Relaxed structures: Fm-3m ZrO2(110) on Aea2 Si2CN4(100)

4 cells of ZrO2(110) on 2 of Si2CN4(100), with [001] along [001]; the film is strained by −3.0% and −4.8% in the plane and +3.1% along its normal. The learned potential PET-MAD placed the film on the substrate, for up to three pairs of terminations. DFT then relaxed up to 6 Å on each side of the interface, with the rest of the substrate held and the rest of the film rigid, and the same atoms of each slab alone.

The strained slab of Fm-3m ZrO2(110) alone (88 O and 44 Zr atoms), relaxed in r2SCAN+rVV10:
132
Lattice="4.8351 0 0 0 13.9368 0 0 0 32" pbc="T T F"
O 1.849 0.564 6.697
O 4.255 0.564 6.697
O 1.849 4.048 6.696
O 4.255 4.048 6.697
O 1.849 7.533 6.696
O 4.255 7.533 6.697
O 1.849 11.017 6.696
O 4.255 11.017 6.697
Zr 3.051 2.306 6.935
Zr 3.051 5.79 6.935
Zr 3.051 9.275 6.935
Zr 3.051 12.759 6.935
Zr 0.633 0.564 8.433
Zr 0.633 4.048 8.433
Zr 0.633 7.533 8.433
Zr 0.633 11.017 8.433
O 1.858 2.306 8.591
O 4.243 2.306 8.591
O 1.858 5.79 8.591
O 4.243 5.79 8.591
O 1.858 9.275 8.591
O 4.243 9.275 8.591
O 1.858 12.759 8.591
O 4.243 12.759 8.591
O 1.82 0.564 10.44
O 4.285 0.564 10.439
O 1.82 4.048 10.44
O 4.285 4.048 10.439
O 1.82 7.533 10.44
O 4.285 7.532 10.439
O 1.82 11.017 10.44
O 4.285 11.017 10.439
Zr 3.052 2.306 10.496
Zr 3.052 5.79 10.496
Zr 3.052 9.274 10.496
Zr 3.052 12.759 10.496
Zr 0.634 0.564 12.293
O 1.864 2.307 12.294
O 4.24 2.306 12.293
Zr 0.634 4.048 12.293
O 1.864 5.791 12.294
O 4.24 5.79 12.293
Zr 0.634 7.533 12.293
O 1.864 9.275 12.294
O 4.24 9.274 12.293
Zr 0.634 11.017 12.293
O 1.864 12.759 12.294
O 4.24 12.758 12.293
O 1.823 0.564 14.145
O 4.282 0.565 14.146
Zr 3.052 2.306 14.146
O 1.823 4.048 14.145
O 4.282 4.049 14.146
Zr 3.052 5.79 14.146
O 1.823 7.532 14.145
O 4.282 7.533 14.146
Zr 3.052 9.275 14.146
O 1.823 11.016 14.145
O 4.282 11.017 14.146
Zr 3.052 12.759 14.146
Zr 0.634 0.564 15.998
O 1.864 2.307 15.998
O 4.24 2.306 15.997
Zr 0.634 4.048 15.998
O 1.864 5.791 15.998
O 4.24 5.79 15.997
Zr 0.634 7.533 15.998
O 1.864 9.275 15.998
O 4.24 9.274 15.997
Zr 0.634 11.017 15.998
O 1.864 12.759 15.998
O 4.24 12.758 15.997
O 1.823 0.564 17.849
O 4.282 0.565 17.85
Zr 3.052 2.306 17.849
O 1.823 4.048 17.849
O 4.282 4.049 17.85
Zr 3.052 5.79 17.849
O 1.823 7.532 17.849
O 4.282 7.533 17.85
Zr 3.052 9.275 17.849
O 1.823 11.016 17.849
O 4.282 11.017 17.85
Zr 3.052 12.759 17.849
Zr 0.634 0.564 19.702
O 1.864 2.307 19.702
O 4.24 2.306 19.701
Zr 0.634 4.048 19.702
O 1.864 5.791 19.702
O 4.24 5.79 19.701
Zr 0.634 7.533 19.702
O 1.864 9.275 19.702
O 4.24 9.274 19.701
Zr 0.634 11.017 19.702
O 1.864 12.759 19.702
O 4.24 12.758 19.701
O 1.834 0.564 21.544
O 4.291 0.564 21.547
Zr 3.053 2.306 21.481
O 1.834 4.048 21.544
O 4.291 4.048 21.547
Zr 3.053 5.79 21.481
O 1.834 7.532 21.544
O 4.291 7.532 21.547
Zr 3.053 9.274 21.481
O 1.834 11.016 21.544
O 4.291 11.017 21.547
Zr 3.053 12.758 21.481
O 1.847 2.306 23.389
O 4.234 2.305 23.385
O 1.847 5.79 23.389
O 4.234 5.79 23.385
O 1.847 9.274 23.389
O 4.234 9.274 23.385
O 1.847 12.758 23.389
O 4.234 12.758 23.385
Zr 0.627 0.563 23.547
Zr 0.627 4.047 23.547
Zr 0.627 7.531 23.547
Zr 0.627 11.015 23.547
Zr 3.045 2.304 25.035
Zr 3.045 5.789 25.035
Zr 3.045 9.273 25.035
Zr 3.045 12.757 25.035
O 1.853 0.562 25.295
O 4.253 0.563 25.286
O 1.853 4.046 25.295
O 4.253 4.047 25.286
O 1.853 7.53 25.295
O 4.253 7.531 25.286
O 1.853 11.014 25.295
O 4.253 11.015 25.286
